Relaxed structures: Zr4BTe4

Films of Zr4BTe4 with (010) faces were cut to different thicknesses. Each has the bulk's composition, and bare surfaces. Indices refer to the conventional cell of the ordered crystal (C2/m). The in-plane lattice was held at the bulk's, and all atoms relaxed.

The (010) surface of Zr4BTe4 (C2/m), 3.7 Å film, relaxed in PBEsol:
18
Lattice="11.7676 -0.0003 0 -2.3703 9.5356 0 0 0 14.873" pbc="T T F"
Te 2.771 1.597 5.55
Te 6.626 7.939 5.55
Te 9.612 3.141 6.321
Te -0.215 6.394 6.321
Zr 0.431 2.179 7.095
Zr 8.966 7.357 7.095
Zr 9.486 0.519 7.403
B 4.699 4.768 7.393
Zr -0.089 9.016 7.403
B 0 0 7.48
Zr 6.98 4.248 7.47
Zr 2.417 5.287 7.47
Zr 4.268 2.589 7.778
Zr 5.13 6.946 7.778
Te 6.854 1.626 8.552
Te 2.543 7.909 8.552
Te 1.928 3.171 9.323
Te 7.47 6.364 9.323

The (010) surface of Zr4BTe4 (C2/m), 5.6 Å film, relaxed in PBEsol:
27
Lattice="11.7676 -0.0003 0 -2.3703 9.5356 0 0 0 16.746" pbc="T T F"
Te 3.049 1.126 6.112
Te 6.349 8.409 6.112
Te 9.482 2.621 6.161
Te -0.084 6.914 6.161
Zr 0.35 1.657 6.823
Zr 9.047 7.878 6.823
Zr 6.811 3.865 6.938
Zr 2.586 5.67 6.938
B 4.699 4.768 7.515
B 0 0 8.373
Zr 9.468 0.661 8.373
Te 6.388 1.523 8.373
Zr 3.636 2.783 8.373
Te 0.823 3.961 8.373
Te 8.574 5.574 8.373
Zr 5.762 6.752 8.373
Te 3.009 8.012 8.373
Zr -0.071 8.874 8.373
B 4.699 4.768 9.231
Zr 6.811 3.865 9.809
Zr 2.586 5.67 9.809
Zr 0.35 1.657 9.923
Zr 9.047 7.878 9.923
Te 3.049 1.126 10.634
Te 9.482 2.621 10.585
Te -0.084 6.914 10.585
Te 6.349 8.409 10.634

The (010) surface of Zr4BTe4 (C2/m), 7.5 Å film, relaxed in PBEsol:
36
Lattice="11.7676 -0.0003 0 -2.3703 9.5356 0 0 0 18.619" pbc="T T F"
Te 9.736 2.768 6.139
Te -0.339 6.768 6.139
Te 3.162 1.124 6.277
Te 6.235 8.412 6.277
Zr 6.824 3.949 6.706
Zr 2.573 5.587 6.706
B 4.699 4.768 6.759
Zr 0.488 1.643 6.886
Zr 8.909 7.892 6.886
Zr 9.526 0.816 8.285
Te 6.581 1.749 8.308
Te 2.816 7.786 8.308
Zr -0.128 8.72 8.285
B 0 0 8.422
Zr 4.088 3.254 8.397
Te 1.174 3.877 8.408
Te 8.223 5.658 8.408
Zr 5.309 6.282 8.397
Te 3.524 0.89 10.211
Zr 0.611 1.514 10.222
B 4.699 4.768 10.197
Zr 8.786 8.021 10.222
Te 5.873 8.645 10.211
Te 9.885 3.018 10.311
Zr 6.941 3.952 10.334
Zr 2.457 5.584 10.334
Te -0.488 6.517 10.311
Zr 4.211 3.124 11.733
Zr 5.187 6.411 11.733
B 0 0 11.86
Zr 9.642 0.819 11.913
Zr -0.245 8.717 11.913
Te 1.537 3.644 12.342
Te 7.861 5.891 12.342
Te 6.73 2 12.48
Te 2.667 7.536 12.48
